Relaxed structures: P6/mmm NdGa2(0001) on Im-3m W(110)

6 cells of NdGa2(0001) on 13 of W(110), with [1-210] along [1-1-5]; the film is strained by +2.7% and −4.0% in the plane and +1.4% along its normal. The learned potential PET-MAD placed the film on the substrate, for up to three pairs of terminations. DFT then relaxed up to 6 Å on each side of the interface, with the rest of the substrate held and the rest of the film rigid, and the same atoms of each slab alone.

The interface (36 Ga, 18 Nd and 78 W atoms), relaxed in r2SCAN+rVV10:
132
Lattice="-6.3832 -5.1584 0 8.2069 -7.7376 0 0 0 38.4" pbc="T T F"
W 2.737 -11.604 6.989
W -0.911 -9.024 6.989
W 1.825 -9.024 6.989
W 4.56 -9.024 6.989
W -4.559 -6.445 6.989
W -1.823 -6.445 6.989
W 0.913 -6.445 6.989
W 3.648 -6.445 6.989
W 6.384 -6.445 6.989
W -2.735 -3.866 6.989
W 0.001 -3.866 6.989
W 2.737 -3.866 6.989
W -0.911 -1.287 6.989
W 0.913 -10.315 9.14
W 3.649 -10.315 9.14
W -2.734 -7.736 9.14
W 0.001 -7.736 9.14
W 2.737 -7.736 9.14
W 5.473 -7.736 9.14
W -6.382 -5.157 9.14
W -3.646 -5.157 9.14
W -0.911 -5.157 9.14
W 1.825 -5.157 9.14
W 4.561 -5.157 9.14
W -1.823 -2.578 9.14
W 0.913 -2.578 9.14
W 2.736 -11.606 11.368
W -0.912 -9.027 11.368
W 1.824 -9.027 11.368
W 4.559 -9.027 11.368
W -4.559 -6.448 11.368
W -1.824 -6.448 11.368
W 0.912 -6.448 11.368
W 3.647 -6.448 11.368
W 6.383 -6.448 11.368
W -2.736 -3.869 11.368
W 0 -3.869 11.368
W 2.736 -3.869 11.368
W -0.912 -1.29 11.368
W 0.906 -10.317 13.604
W 3.646 -10.322 13.592
W -2.737 -7.738 13.63
W -0.006 -7.735 13.612
W 2.73 -7.733 13.596
W 5.472 -7.734 13.599
W -3.643 -5.167 13.611
W -0.911 -5.166 13.609
W 4.555 -5.151 13.613
W 1.823 -5.15 13.614
W -1.819 -2.584 13.598
W 0.914 -2.582 13.618
W 0.001 -0.005 13.608
W 2.725 -11.621 15.829
W 1.821 -9.036 15.806
W 4.563 -9.024 15.781
W 0.905 -6.444 15.834
W 3.637 -6.441 15.816
W 6.393 -6.447 15.85
W -2.72 -3.875 15.804
W 0.007 -3.87 15.844
W -0.916 -1.283 15.843
W -0.932 -9.029 15.864
W -1.818 -6.464 15.893
W -4.543 -6.447 15.867
W 2.73 -3.856 15.904
W 2.746 -7.76 17.947
W 3.646 -10.318 17.955
W 0.046 -7.777 18.041
W 4.542 -5.218 18.03
W -3.623 -5.096 18.016
W -1.855 -2.574 17.994
W 0.905 -10.315 18.069
W 5.438 -7.761 18.052
W 1.827 -5.174 18.104
W -0.894 -5.149 18.075
W 0.878 -2.546 18.05
W -0.001 -0.01 18.116
W -2.742 -7.727 18.278
Ga 2.721 -11.346 20.233
Ga -0.826 -9.424 20.233
Ga 3.594 -8.911 20.213
Ga -4.57 -5.973 20.231
Ga 6.086 -8.948 20.344
Ga 1.842 -7.016 20.268
Ga 6.639 -6.544 20.273
Ga -0.739 -3.3 20.268
Ga -0.589 -7.037 20.441
Ga -2.211 -5.305 20.397
Ga 3.209 -4.951 20.419
Ga 1.663 -3.173 20.464
Nd 1.228 -9.402 22.419
Nd 4.437 -6.893 22.404
Nd -3.26 -3.276 22.392
Nd -2.633 -7.694 22.518
Nd 0.574 -5.13 22.466
Nd -0.038 -0.776 22.515
Ga 2.676 -11.407 24.615
Ga -1.124 -9.688 24.615
Ga 3.501 -9.109 24.613
Ga 5.867 -8.828 24.615
Ga -0.298 -7.389 24.613
Ga 2.068 -7.109 24.615
Ga 6.693 -6.529 24.613
Ga -4.098 -5.67 24.613
Ga -1.732 -5.389 24.615
Ga 2.893 -4.81 24.613
Ga -0.906 -3.091 24.613
Ga 1.46 -2.81 24.615
Nd 1.195 -9.398 26.853
Nd -2.604 -7.678 26.853
Nd 4.387 -6.819 26.853
Nd 0.587 -5.099 26.853
Nd -3.212 -3.38 26.853
Nd -0.021 -0.801 26.853
Ga 2.683 -11.411 29.21
Ga -1.116 -9.691 29.21
Ga 3.501 -9.113 29.178
Ga 5.875 -8.832 29.21
Ga -0.299 -7.393 29.178
Ga 2.075 -7.112 29.21
Ga 6.692 -6.534 29.178
Ga -4.098 -5.674 29.178
Ga -1.724 -5.393 29.21
Ga 2.893 -4.814 29.178
Ga -0.907 -3.095 29.178
Ga 1.467 -2.814 29.21
Nd 1.194 -9.398 31.198
Nd -2.606 -7.678 31.198
Nd 4.385 -6.818 31.198
Nd 0.586 -5.099 31.198
Nd -3.214 -3.379 31.198
Nd -0.022 -0.8 31.198

The strained slab of P6/mmm NdGa2(0001) alone (36 Ga and 18 Nd atoms), relaxed in r2SCAN+rVV10:
54
Lattice="-6.3832 -5.1584 0 8.2069 -7.7376 0 0 0 24" pbc="T T F"
Ga 2.661 -11.412 6.707
Ga -1.138 -9.693 6.706
Ga 3.503 -9.129 6.707
Ga 5.853 -8.833 6.707
Ga -0.296 -7.409 6.706
Ga 2.053 -7.114 6.707
Ga 6.695 -6.55 6.706
Ga -4.095 -5.69 6.707
Ga -1.746 -5.394 6.705
Ga 2.896 -4.83 6.707
Ga -0.904 -3.111 6.706
Ga 1.445 -2.815 6.707
Nd 1.182 -9.41 8.621
Nd -2.617 -7.691 8.621
Nd 4.375 -6.831 8.621
Nd 0.574 -5.112 8.621
Nd -3.224 -3.392 8.621
Nd -0.033 -0.813 8.621
Ga 2.669 -11.418 10.835
Ga -1.131 -9.699 10.835
Ga 3.494 -9.119 10.833
Ga 5.86 -8.839 10.835
Ga -0.306 -7.4 10.833
Ga 2.061 -7.12 10.835
Ga 6.686 -6.54 10.833
Ga -4.105 -5.681 10.833
Ga -1.739 -5.4 10.835
Ga 2.886 -4.821 10.833
Ga -0.913 -3.101 10.833
Ga 1.453 -2.821 10.835
Nd 1.188 -9.409 13.073
Nd -2.611 -7.689 13.073
Nd 4.38 -6.829 13.073
Nd 0.58 -5.11 13.073
Nd -3.219 -3.39 13.073
Nd -0.028 -0.811 13.073
Ga 2.676 -11.422 15.43
Ga -1.123 -9.702 15.43
Ga 3.494 -9.124 15.398
Ga 5.868 -8.842 15.43
Ga -0.306 -7.404 15.398
Ga 2.068 -7.123 15.43
Ga 6.685 -6.544 15.398
Ga -4.105 -5.685 15.398
Ga -1.731 -5.403 15.43
Ga 2.885 -4.825 15.398
Ga -0.914 -3.106 15.398
Ga 1.46 -2.824 15.43
Nd 1.187 -9.408 17.418
Nd -2.613 -7.689 17.418
Nd 4.378 -6.829 17.418
Nd 0.579 -5.109 17.418
Nd -3.221 -3.39 17.418
Nd -0.029 -0.811 17.418

The interface (36 Ga, 18 Nd and 78 W atoms), relaxed in r2SCAN+rVV10:
132
Lattice="-6.3832 -5.1584 0 8.2069 -7.7376 0 0 0 38.4" pbc="T T F"
W 2.737 -11.604 6.813
W -0.911 -9.024 6.813
W 1.825 -9.024 6.813
W 4.56 -9.024 6.813
W -4.559 -6.445 6.813
W -1.823 -6.445 6.813
W 0.913 -6.445 6.813
W 3.648 -6.445 6.813
W 6.384 -6.445 6.813
W -2.735 -3.866 6.813
W 0.001 -3.866 6.813
W 2.737 -3.866 6.813
W -0.911 -1.287 6.813
W 0.913 -10.315 8.964
W 3.649 -10.315 8.964
W -2.734 -7.736 8.964
W 0.001 -7.736 8.964
W 2.737 -7.736 8.964
W 5.473 -7.736 8.964
W -6.382 -5.157 8.964
W -3.646 -5.157 8.964
W -0.911 -5.157 8.964
W 1.825 -5.157 8.964
W 4.561 -5.157 8.964
W -1.823 -2.578 8.964
W 0.913 -2.578 8.964
W 2.736 -11.606 11.191
W -0.912 -9.027 11.191
W 1.824 -9.027 11.191
W 4.559 -9.027 11.191
W -4.559 -6.448 11.191
W -1.824 -6.448 11.191
W 0.912 -6.448 11.191
W 3.647 -6.448 11.191
W 6.383 -6.448 11.191
W -2.736 -3.869 11.191
W 0 -3.869 11.191
W 2.736 -3.869 11.191
W -0.912 -1.29 11.191
W 0.911 -10.314 13.428
W 3.646 -10.314 13.428
W -2.735 -7.74 13.427
W -0.001 -7.731 13.428
W 2.736 -7.737 13.434
W 5.471 -7.74 13.43
W -3.648 -5.156 13.428
W -0.913 -5.158 13.434
W 1.823 -5.163 13.43
W 4.558 -5.157 13.428
W -1.822 -2.583 13.429
W 0.912 -2.581 13.429
W 0 -0.002 13.424
W 2.737 -11.591 15.655
W -0.907 -9.035 15.659
W 1.825 -9.025 15.675
W 4.562 -9.019 15.679
W -4.556 -6.462 15.658
W 3.646 -6.465 15.677
W -1.823 -6.432 15.671
W 0.914 -6.444 15.678
W 6.38 -6.442 15.658
W -2.738 -3.872 15.675
W -0.001 -3.872 15.683
W 2.731 -3.863 15.663
W -0.918 -1.301 15.659
W 0.003 -0.003 17.748
W -2.771 -7.766 17.829
W -0.023 -7.718 17.84
W 4.6 -5.149 17.806
W 0.891 -10.33 17.913
W 3.593 -10.312 17.854
W 5.493 -7.755 17.927
W 2.76 -7.734 17.921
W -0.945 -5.166 17.913
W 1.841 -5.178 17.896
W -3.655 -5.123 17.888
W -1.792 -2.583 17.888
W 0.948 -2.558 17.893
Nd 1.646 -12.688 20.647
Nd 4.853 -10.086 20.638
Nd 1.083 -8.415 20.641
Nd -2.717 -6.631 20.637
Nd 4.21 -5.916 20.63
Nd 0.431 -4.112 20.63
Ga 0.166 -10.69 22.801
Ga 2.539 -10.402 22.789
Ga -1.263 -8.683 22.778
Ga 3.363 -8.111 22.85
Ga 5.736 -7.832 22.779
Ga -0.435 -6.392 22.82
Ga 1.932 -6.111 22.814
Ga -4.24 -4.678 22.764
Ga -1.871 -4.394 22.848
Ga 2.756 -3.823 22.799
Ga -1.047 -2.109 22.8
Ga 1.322 -1.817 22.787
Nd 1.658 -12.701 24.968
Nd 4.848 -10.12 24.977
Nd 1.047 -8.404 24.981
Nd -2.754 -6.687 24.979
Nd 4.246 -5.818 24.977
Nd 0.445 -4.099 24.983
Ga 0.17 -10.691 27.109
Ga 2.536 -10.411 27.11
Ga -1.263 -8.691 27.11
Ga 3.362 -8.112 27.109
Ga 5.728 -7.831 27.11
Ga -0.438 -6.392 27.109
Ga 1.928 -6.112 27.11
Ga -4.237 -4.673 27.109
Ga -1.871 -4.392 27.11
Ga 2.754 -3.813 27.109
Ga -1.046 -2.094 27.109
Ga 1.321 -1.813 27.11
Nd 1.664 -12.702 29.355
Nd 4.855 -10.123 29.355
Nd 1.056 -8.403 29.355
Nd -2.744 -6.684 29.355
Nd 4.247 -5.824 29.355
Nd 0.448 -4.105 29.355
Ga 0.165 -10.702 31.368
Ga 2.544 -10.423 31.363
Ga -1.255 -8.704 31.363
Ga 3.356 -8.123 31.368
Ga 5.736 -7.844 31.363
Ga -0.443 -6.404 31.368
Ga 1.936 -6.125 31.363
Ga -4.243 -4.684 31.368
Ga -1.863 -4.405 31.363
Ga 2.748 -3.825 31.368
Ga -1.051 -2.105 31.368
Ga 1.328 -1.826 31.363

The strained slab of P6/mmm NdGa2(0001) alone (36 Ga and 18 Nd atoms), relaxed in r2SCAN+rVV10:
54
Lattice="-6.3832 -5.1584 0 8.2069 -7.7376 0 0 0 24" pbc="T T F"
Nd 1.66 -12.683 6.764
Nd 4.852 -10.104 6.765
Nd 1.052 -8.386 6.764
Nd -2.748 -6.666 6.764
Nd 4.244 -5.804 6.765
Nd 0.444 -4.084 6.765
Ga 2.528 -10.402 8.74
Ga -1.272 -8.682 8.74
Ga 5.719 -7.823 8.74
Ga 1.92 -6.104 8.739
Ga -1.88 -4.384 8.739
Ga 1.312 -1.804 8.741
Ga 0.156 -10.686 8.903
Ga 3.347 -8.107 8.904
Ga -0.452 -6.388 8.905
Ga -4.252 -4.668 8.904
Ga 2.739 -3.808 8.902
Ga -1.06 -2.089 8.902
Nd 1.618 -12.693 11.028
Nd 4.81 -10.114 11.028
Nd 1.01 -8.395 11.028
Nd -2.789 -6.675 11.028
Nd 4.201 -5.815 11.028
Nd 0.402 -4.096 11.028
Ga 0.133 -10.681 13.155
Ga 2.499 -10.401 13.157
Ga -1.3 -8.681 13.157
Ga 3.325 -8.102 13.155
Ga 5.691 -7.822 13.157
Ga -0.475 -6.383 13.155
Ga 1.892 -6.102 13.157
Ga -4.274 -4.663 13.155
Ga -1.908 -4.383 13.157
Ga 2.717 -3.804 13.155
Ga -1.083 -2.084 13.155
Ga 1.284 -1.804 13.157
Nd 1.627 -12.692 15.402
Nd 4.818 -10.113 15.402
Nd 1.019 -8.394 15.402
Nd -2.781 -6.674 15.402
Nd 4.211 -5.814 15.402
Nd 0.411 -4.095 15.402
Ga 0.128 -10.693 17.415
Ga 2.507 -10.414 17.409
Ga -1.292 -8.694 17.409
Ga 3.319 -8.114 17.415
Ga 5.699 -7.835 17.409
Ga -0.48 -6.394 17.415
Ga 1.899 -6.115 17.409
Ga -4.28 -4.675 17.415
Ga -1.9 -4.396 17.409
Ga 2.711 -3.815 17.415
Ga -1.088 -2.095 17.415
Ga 1.292 -1.816 17.409
